Relaxed structures: Nb10Mo

Hydrostatic pressure was applied to Nb10Mo. The atoms and the lattice relaxed at each pressure.

Nb10Mo (C2/m), relaxed in PBEsol:
{"group": "C2/m", "cell": {"a": 13.391, "b": 4.637, "c": 7.048, "beta": 119.76}, "sites": [["Mo", "2a", 0, 0, 0], ["Nb", "4i", 0.047, 0.5, 0.7274], ["Nb", "4i", 0.0899, 0, 0.4459], ["Nb", "4i", 0.134, 0.5, 0.1789], ["Nb", "4i", 0.1797, 0, 0.911], ["Nb", "4i", 0.2264, 0.5, 0.6355]]}

Nb10Mo (C2/m), relaxed in HSE06:
{"group": "C2/m", "cell": {"a": 13.333, "b": 4.764, "c": 6.932, "beta": 118.54}, "sites": [["Mo", "2a", 0, 0, 0], ["Nb", "4i", 0.0487, 0.5, 0.7285], ["Nb", "4i", 0.0879, 0, 0.4393], ["Nb", "4i", 0.1342, 0.5, 0.181], ["Nb", "4i", 0.1792, 0, 0.9128], ["Nb", "4i", 0.2246, 0.5, 0.6322]]}

Nb10Mo (C2/m), at 2 GPa, relaxed in r2SCAN:
{"group": "C2/m", "cell": {"a": 13.439, "b": 4.672, "c": 7.07, "beta": 119.49}, "sites": [["Mo", "2a", 0, 0, 0], ["Nb", "4i", 0.0474, 0.5, 0.7269], ["Nb", "4i", 0.0897, 0, 0.4444], ["Nb", "4i", 0.1339, 0.5, 0.1786], ["Nb", "4i", 0.1795, 0, 0.9112], ["Nb", "4i", 0.2259, 0.5, 0.635]]}

Nb10Mo (C2/m), at 2 GPa, relaxed in PBEsol:
{"group": "C2/m", "cell": {"a": 13.331, "b": 4.626, "c": 7.02, "beta": 119.69}, "sites": [["Mo", "2a", 0, 0, 0], ["Nb", "4i", 0.047, 0.5, 0.7274], ["Nb", "4i", 0.09, 0, 0.4462], ["Nb", "4i", 0.1341, 0.5, 0.179], ["Nb", "4i", 0.1797, 0, 0.911], ["Nb", "4i", 0.2264, 0.5, 0.6357]]}

Nb10Mo (C2/m), at 2 GPa, relaxed in HSE06:
{"group": "C2/m", "cell": {"a": 13.298, "b": 4.739, "c": 6.918, "beta": 118.63}, "sites": [["Mo", "2a", 0, 0, 0], ["Nb", "4i", 0.0486, 0.5, 0.7282], ["Nb", "4i", 0.0882, 0, 0.4398], ["Nb", "4i", 0.1342, 0.5, 0.1808], ["Nb", "4i", 0.1792, 0, 0.9126], ["Nb", "4i", 0.2248, 0.5, 0.6329]]}

Nb10Mo (C2/m), at 4 GPa, relaxed in r2SCAN:
{"group": "C2/m", "cell": {"a": 13.406, "b": 4.652, "c": 7.051, "beta": 119.59}, "sites": [["Mo", "2a", 0, 0, 0], ["Nb", "4i", 0.0473, 0.5, 0.7269], ["Nb", "4i", 0.0898, 0, 0.4448], ["Nb", "4i", 0.1339, 0.5, 0.1786], ["Nb", "4i", 0.1796, 0, 0.9111], ["Nb", "4i", 0.226, 0.5, 0.6352]]}

Nb10Mo (C2/m), at 4 GPa, relaxed in PBEsol:
{"group": "C2/m", "cell": {"a": 13.295, "b": 4.608, "c": 7.0, "beta": 119.75}, "sites": [["Mo", "2a", 0, 0, 0], ["Nb", "4i", 0.0469, 0.5, 0.7274], ["Nb", "4i", 0.09, 0, 0.4465], ["Nb", "4i", 0.1341, 0.5, 0.179], ["Nb", "4i", 0.1798, 0, 0.9109], ["Nb", "4i", 0.2265, 0.5, 0.6357]]}

Nb10Mo (C2/m), at 4 GPa, relaxed in HSE06:
{"group": "C2/m", "cell": {"a": 13.262, "b": 4.707, "c": 6.912, "beta": 118.73}, "sites": [["Mo", "2a", 0, 0, 0], ["Nb", "4i", 0.0485, 0.5, 0.7276], ["Nb", "4i", 0.0888, 0, 0.4407], ["Nb", "4i", 0.1342, 0.5, 0.1803], ["Nb", "4i", 0.1791, 0, 0.9123], ["Nb", "4i", 0.225, 0.5, 0.6339]]}

Nb10Mo (C2/m), at 6 GPa, relaxed in r2SCAN:
{"group": "C2/m", "cell": {"a": 13.361, "b": 4.637, "c": 7.029, "beta": 119.6}, "sites": [["Mo", "2a", 0, 0, 0], ["Nb", "4i", 0.0473, 0.5, 0.7269], ["Nb", "4i", 0.0899, 0, 0.4451], ["Nb", "4i", 0.134, 0.5, 0.1787], ["Nb", "4i", 0.1796, 0, 0.9111], ["Nb", "4i", 0.2261, 0.5, 0.6353]]}

Nb10Mo (C2/m), at 6 GPa, relaxed in PBEsol:
{"group": "C2/m", "cell": {"a": 13.252, "b": 4.594, "c": 6.977, "beta": 119.75}, "sites": [["Mo", "2a", 0, 0, 0], ["Nb", "4i", 0.0469, 0.5, 0.7275], ["Nb", "4i", 0.0901, 0, 0.4468], ["Nb", "4i", 0.1342, 0.5, 0.1791], ["Nb", "4i", 0.1798, 0, 0.9109], ["Nb", "4i", 0.2265, 0.5, 0.6358]]}

Nb10Mo (C2/m), at 6 GPa, relaxed in HSE06:
{"group": "C2/m", "cell": {"a": 13.237, "b": 4.681, "c": 6.903, "beta": 118.83}, "sites": [["Mo", "2a", 0, 0, 0], ["Nb", "4i", 0.0484, 0.5, 0.7274], ["Nb", "4i", 0.089, 0, 0.4413], ["Nb", "4i", 0.1341, 0.5, 0.18], ["Nb", "4i", 0.1792, 0, 0.9123], ["Nb", "4i", 0.2251, 0.5, 0.6343]]}

Nb10Mo (C2/m), at 8 GPa, relaxed in r2SCAN:
{"group": "C2/m", "cell": {"a": 13.314, "b": 4.623, "c": 7.007, "beta": 119.59}, "sites": [["Mo", "2a", 0, 0, 0], ["Nb", "4i", 0.0472, 0.5, 0.727], ["Nb", "4i", 0.0899, 0, 0.4453], ["Nb", "4i", 0.134, 0.5, 0.1788], ["Nb", "4i", 0.1796, 0, 0.911], ["Nb", "4i", 0.2262, 0.5, 0.6354]]}

Nb10Mo (C2/m), at 8 GPa, relaxed in PBEsol:
{"group": "C2/m", "cell": {"a": 13.212, "b": 4.58, "c": 6.954, "beta": 119.76}, "sites": [["Mo", "2a", 0, 0, 0], ["Nb", "4i", 0.0468, 0.5, 0.7275], ["Nb", "4i", 0.0901, 0, 0.447], ["Nb", "4i", 0.1342, 0.5, 0.1792], ["Nb", "4i", 0.1799, 0, 0.9108], ["Nb", "4i", 0.2266, 0.5, 0.636]]}

Nb10Mo (C2/m), at 8 GPa, relaxed in HSE06:
{"group": "C2/m", "cell": {"a": 13.206, "b": 4.665, "c": 6.884, "beta": 118.84}, "sites": [["Mo", "2a", 0, 0, 0], ["Nb", "4i", 0.0483, 0.5, 0.7275], ["Nb", "4i", 0.089, 0, 0.4416], ["Nb", "4i", 0.1341, 0.5, 0.18], ["Nb", "4i", 0.1792, 0, 0.9121], ["Nb", "4i", 0.2252, 0.5, 0.6343]]}
